Relaxed structures: amorphous Ge20Sb5Se48Te27

A learned potential made each cell by melting and quenching, and DFT then relaxed it at 0 K.

A cell of the glass, with its volume free (Ge20Sb4Se48Te27), relaxed in r2SCAN+rVV10:
99
Lattice="14.8433 0 0 0 14.8433 0 0 0 14.8433" pbc="T T T"
Se 13.105 1.489 0.227
Se 11.542 12.58 0.334
Se 1.441 3.586 1.008
Se 0.356 11.268 1.05
Se 12.262 8.628 1.299
Te 7.181 12.565 1.301
Se 9.72 6.831 1.424
Sb 10.436 10.451 1.371
Se 12.695 5.076 1.5
Ge 14.018 3.136 1.714
Se 5.143 14.029 1.655
Te 1.857 7.946 1.9
Te 6.349 9.979 1.913
Te 7.637 5.528 2.24
Ge 12.492 13.365 2.399
Se 14.695 14.343 2.441
Te 8.722 3.13 2.856
Se 11.086 0.333 3.07
Ge 2.357 3.705 3.187
Se 4.43 4.923 3.175
Ge 14.576 10.676 3.269
Se 2.973 1.44 3.515
Se 0.083 8.323 3.649
Se 12.358 11.465 3.875
Te 8.007 9.231 3.99
Te 9.151 13.863 4.047
Te 13.745 2.622 4.274
Te 3.78 8.843 4.67
Se 1.273 11.78 4.736
Te 0.647 4.69 4.885
Te 0.06 14.031 4.951
Te 11.542 5.406 5.066
Se 6.337 12.186 5.243
Se 6.423 1.114 5.452
Te 9.452 3.641 5.477
Ge 4.451 5.319 5.512
Ge 4.096 1.629 5.574
Ge 6.177 8.448 5.679
Se 10.6 7.694 5.836
Se 2.808 6.951 6.079
Se 6.56 6.14 6.169
Ge 5.672 14.022 6.629
Te 9.653 14.254 6.814
Se 3.808 3.532 6.948
Se 3.383 14.591 6.864
Ge 7.233 11.429 7.334
Te 9.863 11.514 7.308
Se 12.062 2.383 7.62
Se 14.121 5.927 7.651
Se 6.433 9.287 7.891
Sb 11.521 7.591 8.315
Te 12.28 14.704 8.427
Te 0.902 12.621 8.456
Se 0.441 2.444 8.706
Se 6.492 13.241 8.707
Se 14.006 10.822 8.791
Te 10.087 5.176 8.875
Se 2.178 8.609 8.895
Ge 0.819 6.644 9.25
Sb 13.099 3.687 9.632
Se 9.564 8.942 9.653
Se 2.711 5.328 9.926
Se 6.421 6.529 10.338
Ge 0.53 9.534 10.306
Te 11.352 12.07 10.3
Te 14.596 14.563 10.306
Te 6.792 1.784 10.356
Ge 1.917 3.134 10.387
Ge 8.784 6.848 10.401
Te 9.405 1.102 10.477
Se 3.503 1.359 10.588
Se 4.702 10.914 10.714
Se 14.276 7.56 11.041
Te 9.152 13.289 11.395
Se 12.465 1.821 11.49
Se 6.664 10.248 11.897
Se 1.168 10.963 12.102
Ge 5.952 7.96 12.186
Te 13.256 12.966 12.155
Se 9.968 6.185 12.352
Ge 3.369 10.194 12.498
Se 5.642 13.859 12.545
Se 1.125 3.088 12.637
Se 3.621 7.85 12.674
Ge 6.429 1.261 12.919
Ge 2.95 1.599 12.908
Ge 11.96 2.957 13.535
Te 9.573 9.948 13.53
Te 13.079 5.293 13.854
Se 9.611 3.284 14.007
Se 2.101 14.495 13.988
Se 4.776 2.527 14.101
Ge 8.982 7.476 14.089
Se 6.673 6.976 14.205
Sb 13.858 9.657 14.366
Ge 4.2 13.429 14.373
Te 8.551 1.003 14.452
Se 0.557 7.547 14.573
Se 3.867 11.082 14.652

A cell of the glass, with its volume free (Ge20Sb6Se48Te27), relaxed in r2SCAN+rVV10:
101
Lattice="14.755 0 0 0 14.755 0 0 0 14.755" pbc="T T T"
Te 14.026 13.632 0.044
Se 3.928 3.806 0.165
Te 13.547 2.422 0.339
Se 11.329 10.438 0.318
Te 8.5 2.774 0.958
Te 10.738 4.764 1.02
Te 0.59 9.922 0.954
Se 8.619 8.543 1.087
Se 6.347 0.975 1.221
Sb 8.042 5.924 1.259
Se 7.103 11.324 1.509
Te 11.212 13.989 1.705
Ge 4.369 2.111 1.79
Se 2.585 0.495 1.992
Ge 3.434 5.057 2.142
Te 4.867 7.196 2.094
Te 5.275 12.936 2.292
Se 1.115 5.388 2.38
Ge 12.006 9.776 2.506
Te 12.763 1.292 2.735
Se 12.33 7.472 2.938
Se 13.984 10.999 2.966
Ge 8.688 8.493 3.423
Te 9.201 14.408 3.613
Se 4.292 3.499 3.746
Se 3.935 11.306 3.739
Se 8.717 6.114 3.835
Sb 9.633 2.403 4.108
Se 10.256 10.184 4.167
Ge 2.408 0.295 4.377
Se 6.663 9.122 4.539
Se 1.187 13.011 4.49
Sb 5.633 6.706 4.795
Se 7.254 2.711 5.24
Se 3.152 7.596 5.223
Se 12.405 13.008 5.248
Te 0.853 2.172 5.295
Se 4.452 0.067 5.542
Se 14.222 6.267 5.453
Te 12.351 8.094 5.468
Ge 4.762 12.417 5.689
Se 7.174 12.324 5.753
Se 11.416 1.517 5.989
Ge 14.489 13.419 6.321
Sb 1.695 10.459 6.658
Se 10.459 5.152 6.931
Te 10.837 13.281 7.211
Se 0.193 0.767 7.301
Te 7.579 10.311 7.256
Ge 6.607 2.368 7.507
Se 4.337 3.124 7.51
Ge 3.002 7.144 7.535
Ge 11.492 3.162 7.626
Se 3.89 11.436 7.632
Ge 14.293 5.798 7.733
Se 1.805 5.161 8.132
Se 0.042 11.888 8.094
Se 6.815 0.113 8.247
Se 5.286 6.974 8.204
Se 11.135 11.028 8.423
Se 13.626 3.658 8.553
Se 1.684 8.776 8.648
Se 7.454 3.853 9.128
Ge 5.223 4.701 9.082
Ge 10.85 6.121 9.077
Te 13.007 7.619 9.092
Te 8.829 11.535 9.444
Se 3.157 0.14 9.485
Se 8.863 7.361 9.531
Se 10.598 2.15 9.597
Ge 5.451 0.033 10.2
Se 14.415 0.163 10.692
Ge 10.911 4.212 10.718
Se 5.851 12.586 10.999
Te 1.878 3.588 11.291
Te 4.072 5.188 11.413
Ge 1.914 14.678 11.494
Se 11.438 12.898 11.568
Te 3.247 10.537 11.724
Ge 8.846 6.612 11.801
Te 13.686 10.559 11.769
Te 9.388 14.495 11.845
Se 6.217 1.311 12.047
Se 12.917 4.447 11.988
Se 9.029 4.298 12.186
Te 7.239 9.715 12.435
Ge 12.967 14.453 12.548
Te 1.138 8.846 12.605
Se 10.749 7.687 12.688
Se 6.767 7.168 12.762
Se 2.307 1.71 13.01
Te 2.276 12.68 13.177
Sb 5.759 13.799 13.414
Te 11.293 1.514 13.474
Ge 11.899 5.835 13.648
Se 2.838 6.952 13.995
Te 8.469 13.054 14.045
Te 5.431 10.546 14.293
Ge 13.516 11.088 14.273
Sb 0.898 5.341 14.512
Se 13.665 7.112 14.571

A cell of the glass, with its volume free (Ge20Sb4Se48Te27), relaxed in r2SCAN+rVV10:
99
Lattice="14.8601 0 0 0 14.8601 0 0 0 14.8601" pbc="T T T"
Te 14.061 2.017 0.139
Te 8.62 0.114 0.41
Se 4.775 2.141 0.747
Se 9.194 5.429 1.044
Ge 11.269 3.996 1.121
Se 5.509 13.185 1.189
Ge 9.721 7.667 1.462
Ge 6.31 0.579 1.619
Ge 3.178 13.437 1.564
Ge 0.121 11.605 1.666
Te 7.521 9.102 1.9
Se 2.439 11.209 2.031
Se 14.154 13.808 2.059
Se 10.038 1.023 2.313
Te 1.317 5.223 2.286
Te 6.084 6.847 2.483
Te 2.421 7.679 2.84
Sb 12.921 6.742 2.884
Se 13.734 10.209 3.103
Se 12.22 4.391 3.439
Se 10.727 8.002 3.603
Se 8.237 12.505 3.607
Se 2.962 14.693 3.568
Ge 0.604 14.616 3.847
Se 6.543 0.978 3.946
Ge 8.717 14.803 3.998
Se 14.554 1.94 4.13
Ge 0.503 8.884 4.229
Te 4.09 3.548 4.368
Se 10.248 11.584 4.476
Te 7.564 6.148 4.777
Te 2.017 5.26 5.178
Te 5.197 10.994 5.226
Se 14.052 7.244 5.293
Se 1.564 10.273 5.862
Se 0.109 13.463 5.87
Ge 5.817 4.641 5.954
Se 9.697 0.227 6.128
Te 5.119 8.574 6.393
Ge 14.843 1.976 6.507
Ge 9.848 12.733 6.507
Te 12.666 10.238 6.636
Se 1.463 0.137 7.041
Se 7.161 2.968 6.983
Se 0.815 4.091 7.174
Se 5.33 14.426 7.199
Te 2.421 8.515 7.418
Ge 6.015 12.165 7.422
Te 10.964 8.245 7.502
Se 4.457 5.725 7.665
Se 12.918 1.842 7.851
Se 8.278 11.782 7.973
Se 11.652 12.158 7.976
Se 8.096 6.632 8.265
Se 3.531 2.208 8.527
Ge 7.894 4.308 8.773
Se 10.014 3.421 9.131
Sb 13.552 14.383 9.073
Se 5.066 10.852 9.166
Ge 4.917 0.463 9.369
Ge 4.336 4.214 9.5
Te 1.105 10.684 9.956
Te 11.227 8.692 10.215
Se 11.191 14.753 10.248
Ge 7.933 7.398 10.516
Se 3.387 13.981 10.636
Se 6.406 3.949 10.665
Se 8.881 9.559 10.653
Se 2.834 5.533 10.78
Se 12.563 5.77 10.759
Te 6.926 0.967 10.974
Se 5.65 7.68 10.985
Se 14.035 12.169 11.02
Ge 5.065 12.319 11.025
Te 14.181 3.843 11.096
Ge 10.541 4.545 11.189
Te 0.199 8.618 11.519
Se 7.178 13.248 11.539
Se 0.008 14.328 11.47
Te 10.626 12.724 11.835
Se 8.89 5.964 12.159
Se 2.833 2.274 12.281
Se 4.167 10.924 12.73
Te 12.505 1.143 12.838
Ge 3.123 4.521 12.935
Te 10.157 2.727 13.033
Sb 6.111 9.204 13.034
Sb 4.288 0.506 13.586
Ge 14.181 4.249 13.691
Te 1.095 9.295 13.991
Se 5.063 5.217 14.171
Se 1.288 5.573 14.155
Se 14.346 11.338 14.273
Te 11.557 13.45 14.347
Te 11.154 8.741 14.376
Se 12.512 5.688 14.5
Te 4.26 7.6 14.549
Se 2.098 14.267 14.518
Te 9.778 11.129 14.593

A cell of the glass, with its volume free (Ge20Sb6Se48Te27), relaxed in r2SCAN+rVV10:
101
Lattice="14.8448 0 0 0 14.8448 0 0 0 14.8448" pbc="T T T"
Se 2.497 3.834 0.015
Ge 2.991 8.88 0.326
Se 9.497 1.963 0.366
Se 4.298 10.888 0.376
Te 9.235 6.801 0.598
Se 0.47 12.877 0.565
Se 6.385 3.871 0.729
Ge 5.96 9.355 1.097
Te 4.842 0.353 1.207
Se 8.273 13.208 1.227
Se 4.606 7.413 1.364
Se 0.882 8.939 1.419
Te 11.218 8.569 1.556
Te 11.641 4.19 1.716
Ge 9.38 0.274 2.07
Te 13.963 5.553 2.439
Se 11.651 14.798 2.574
Te 2.164 0.688 2.719
Ge 0.041 12.806 2.94
Te 7.782 6.528 3.006
Se 6.691 10.342 3.139
Se 13.036 11.386 3.537
Se 14.623 0.079 3.902
Se 1.957 11.701 3.886
Te 8.715 8.969 3.976
Se 8.535 1.253 4.067
Ge 11.431 13.024 4.143
Se 5.459 13.5 4.138
Sb 5.884 1.269 4.171
Ge 3.103 13.721 4.375
Se 9.323 12.086 4.49
Se 14.407 4.628 4.788
Te 4.789 6.371 4.847
Te 3.061 8.472 4.92
Se 10.971 6.43 4.964
Se 14.022 8.599 4.995
Te 2.888 3.106 5.385
Ge 13.245 6.493 5.723
Te 4.787 10.419 5.705
Te 11.572 2.662 6.308
Se 7.864 4.626 6.29
Se 11.826 14.015 6.292
Ge 10.218 4.884 6.588
Sb 9.205 14.03 6.587
Se 2.488 14.147 6.631
Se 6.099 1.195 6.869
Ge 3.739 1.264 6.989
Te 4.075 4.979 7.112
Ge 13.312 9.171 7.223
Se 11.085 10.025 7.409
Se 9.671 1.811 7.874
Se 3.589 10.935 7.935
Se 13.298 6.904 8.063
Se 7.576 10.614 8.408
Se 14.524 10.74 8.445
Se 0.31 4.358 8.543
Ge 7.782 5.127 8.639
Te 14.288 0.592 8.667
Se 10.139 5.47 8.927
Sb 12.204 11.964 8.948
Se 3.491 2.028 9.223
Se 9.273 13.147 9.186
Ge 5.46 11.223 9.328
Te 6.173 7 9.408
Ge 1.139 2.34 9.528
Se 1.979 8.148 9.5
Se 5.459 13.597 9.748
Se 7.066 3.236 9.935
Te 10.442 0.515 9.981
Ge 1.237 5.942 10.051
Te 10.916 8.452 10.109
Te 2.39 13.207 10.354
Sb 7.692 9.079 10.571
Te 14.481 13.695 10.815
Se 3.277 5.2 10.999
Se 5.185 9.934 11.262
Te 11.434 10.774 11.497
Se 14.483 6.622 11.704
Ge 1.275 8.392 11.805
Se 0.76 2.288 11.879
Te 8.296 4.139 11.962
Ge 5.742 13.603 12.118
Se 4.734 2.368 12.45
Se 11.592 2.982 12.432
Ge 2.667 3.501 12.508
Te 10.755 6.822 12.483
Se 0.753 10.614 12.467
Se 7.178 0.544 12.841
Se 7.288 11.833 12.754
Te 3.307 13.665 13.008
Se 10.805 13.822 12.998
Se 3.033 7.6 13.198
Te 6.535 5.526 13.646
Ge 8.503 13.642 13.744
Ge 11.335 1.128 13.902
Te 7.937 9.097 14.247
Sb 13.334 3.655 14.304
Te 12.782 7.486 14.289
Se 13.513 1.097 14.805
Ge 4.545 2.556 14.805
Sb 14.285 10.56 14.765

A cell of the glass, with its volume free (Ge20Sb4Se48Te27), relaxed in r2SCAN+rVV10:
99
Lattice="14.7522 0 0 0 14.7522 0 0 0 14.7522" pbc="T T T"
Se 13.531 0.033 0.024
Se 11.778 11.334 0.284
Se 8.076 12.764 0.415
Se 0.874 3.971 0.491
Se 8.008 5.344 0.605
Te 8.823 8.612 0.68
Te 11.36 7.541 0.77
Sb 5.581 4.511 1.127
Te 0.224 8.982 1.135
Ge 9.546 11.062 1.103
Ge 9.054 3.466 1.517
Ge 12.537 13.255 1.533
Se 2.267 14.569 1.533
Sb 12.382 1.85 1.588
Se 7.293 1.831 1.678
Te 13.779 5.317 1.856
Ge 1.284 12.399 1.86
Se 6.115 9.845 2.048
Ge 4.771 11.826 1.966
Sb 12.635 9.442 2.695
Te 10.741 14.615 2.776
Se 2.808 10.995 3.015
Se 14.105 12.592 3.241
Se 5.721 13.585 3.269
Se 10.444 3.803 3.436
Se 9.52 11.484 3.491
Ge 3.635 14.695 3.481
Se 4.068 2.266 3.682
Te 1.383 5.4 3.75
Ge 6.45 2.237 3.883
Se 12.384 7.047 3.865
Ge 7.69 10.019 3.874
Se 14.732 1.497 3.987
Te 4.256 7.791 4.138
Se 8.487 7.8 4.108
Se 6.726 4.459 4.653
Se 14.671 9.727 5.019
Se 7.765 0.684 5.152
Ge 0.167 3.548 5.169
Ge 8.956 4.041 5.294
Se 2.732 13.854 5.518
Te 14.245 7.366 5.635
Te 3.376 5.757 5.859
Se 6.712 10.804 5.864
Ge 1.042 0.692 5.993
Te 12.05 11.835 6.018
Se 12.902 4.365 6.165
Ge 5.219 8.963 6.238
Ge 8.493 7.63 6.491
Se 8.867 2.101 6.692
Se 1.711 2.854 6.845
Se 9.815 5.664 6.81
Se 10.871 13.911 6.828
Te 14.657 12.075 7.008
Se 3.461 10.107 7.376
Te 4.827 1.782 7.486
Se 6.342 7.271 7.501
Se 9.518 9.561 7.546
Se 14.41 14.55 7.675
Se 11.652 8.855 8.368
Te 13.434 3.228 8.502
Te 9.012 13.453 8.562
Te 4.443 4.155 8.807
Te 11.114 2.148 9.292
Se 14.678 6.729 9.442
Te 5.257 0.093 9.58
Te 7.166 4.051 9.645
Ge 3.857 9.551 9.652
Se 3.681 7.19 9.901
Te 2.872 13.483 9.851
Te 10.616 6.393 9.961
Se 6.051 10.275 10.226
Se 12.67 12.32 10.187
Ge 11.782 10.132 10.475
Ge 10.406 12.898 10.708
Ge 1.559 7.777 10.811
Se 1.871 10.157 10.821
Ge 12.934 6.76 11.078
Te 9.995 3.957 11.161
Te 0.038 1.736 11.438
Se 9.676 10.696 11.367
Se 1.713 3.697 11.455
Se 6.944 13.128 11.631
Te 7.01 5.937 11.657
Se 13.109 8.941 12.052
Te 1.735 14.453 12.151
Te 7.887 0.59 12.497
Sb 4.421 5.237 12.601
Te 6.441 9.338 12.575
Se 13.011 5.043 12.709
Te 10.547 14.592 12.67
Ge 0.596 4.983 13.131
Se 1.476 7.204 13.108
Ge 6.568 11.784 13.607
Se 5.02 3.032 13.836
Se 4.454 12.496 14.46
Se 10.591 2.759 14.62
Se 4.711 6.705 14.721
Se 0.576 11.193 14.661

A cell of the glass, with its volume free (Ge20Sb6Se48Te27), relaxed in r2SCAN+rVV10:
101
Lattice="14.9721 0 0 0 14.9721 0 0 0 14.9721" pbc="T T T"
Se 6.064 8.262 0.005
Se 12.244 4.863 0.144
Ge 0.524 9.429 0.075
Ge 0.536 1.453 0.199
Se 0.319 14.035 0.182
Se 3.221 6.109 0.285
Se 8.735 10.296 0.487
Sb 5.417 12.111 1.034
Te 6.583 14.681 1.129
Se 11.952 8.599 1.176
Ge 9.643 12.343 1.296
Se 12.013 12.381 1.26
Te 10.251 1.472 1.539
Ge 5.213 6.585 1.514
Se 6.64 4.713 1.8
Te 0.05 2.957 2.257
Te 0.252 10.31 2.517
Te 3.223 12.897 2.69
Te 10.383 3.879 2.903
Te 6.947 10.713 3.042
Te 2.607 3.335 3.11
Te 13.905 6.387 3.503
Se 4.726 7.363 3.672
Te 1.115 8.041 3.74
Te 8.823 12.713 3.686
Te 11.23 14.944 3.665
Te 4.548 0.051 3.813
Se 8.535 2.925 4.408
Sb 6.822 6.355 4.978
Se 12.125 7.457 4.963
Te 2.626 1.706 5.322
Te 9.681 1.097 5.746
Se 5.307 4.326 5.673
Se 13.862 0.762 5.851
Te 6.067 13.877 6.042
Se 12.28 4.067 6.123
Se 4.89 11.656 6.109
Se 1.365 12.872 6.185
Se 1.192 3.882 6.45
Ge 13.511 6.197 6.588
Se 10.103 9.364 6.822
Se 6.147 7.996 6.91
Ge 14.049 2.834 6.972
Se 12.544 12.69 7.005
Te 7.901 10.585 7.282
Se 8.653 5.157 7.35
Se 14.278 9.233 7.499
Ge 6.584 3.928 7.633
Ge 3.079 12.124 7.621
Sb 14.603 14.119 7.754
Te 8.521 13.131 8.218
Te 6.966 1.482 8.423
Se 2.262 6.489 8.545
Se 3.043 9.861 8.52
Ge 7.308 6.706 8.582
Ge 13.12 11.028 8.551
Se 11.744 6.536 8.73
Ge 10.547 8.61 9.032
Te 11.697 0.997 9.075
Te 1.826 4 9.154
Se 3.732 13.722 9.225
Ge 0.809 9.706 9.273
Se 5.754 5.166 9.49
Te 13.996 2.765 9.593
Se 14.907 11.811 9.963
Se 11.526 10.42 10.201
Te 8.492 7.975 10.478
Se 8.071 2.291 10.558
Se 4.183 1.709 10.923
Ge 2.233 6.85 10.896
Sb 13.025 5.847 10.96
Te 7.836 12.91 10.979
Te 6.05 10.855 11.102
Se 0.553 8.482 11.292
Sb 3.459 12.057 11.251
Se 11.125 4.12 11.427
Se 1.022 14.753 11.382
Te 10.902 0.342 11.595
Se 4.353 7.726 11.638
Se 1.796 4.791 11.849
Se 12.49 13.414 12.223
Sb 6.285 1.815 12.444
Se 11.826 7.673 12.468
Ge 2.919 0.546 12.583
Se 5.55 4.233 13.09
Se 4.283 13.654 13.144
Ge 14.301 14.691 13.083
Se 10.101 10.605 13.434
Ge 10.414 4.807 13.547
Se 13.752 1.966 13.61
Se 14.13 10.723 13.575
Se 8.797 6.506 13.956
Ge 3.927 7.98 13.964
Se 8.988 2.921 14.084
Se 2.709 2.053 14.408
Se 2.753 10.019 14.387
Te 8.671 13.98 14.43
Ge 7.383 4.666 14.49
Ge 12.794 7.113 14.543
Se 0.204 7.088 14.672
Ge 12.067 10.531 14.758
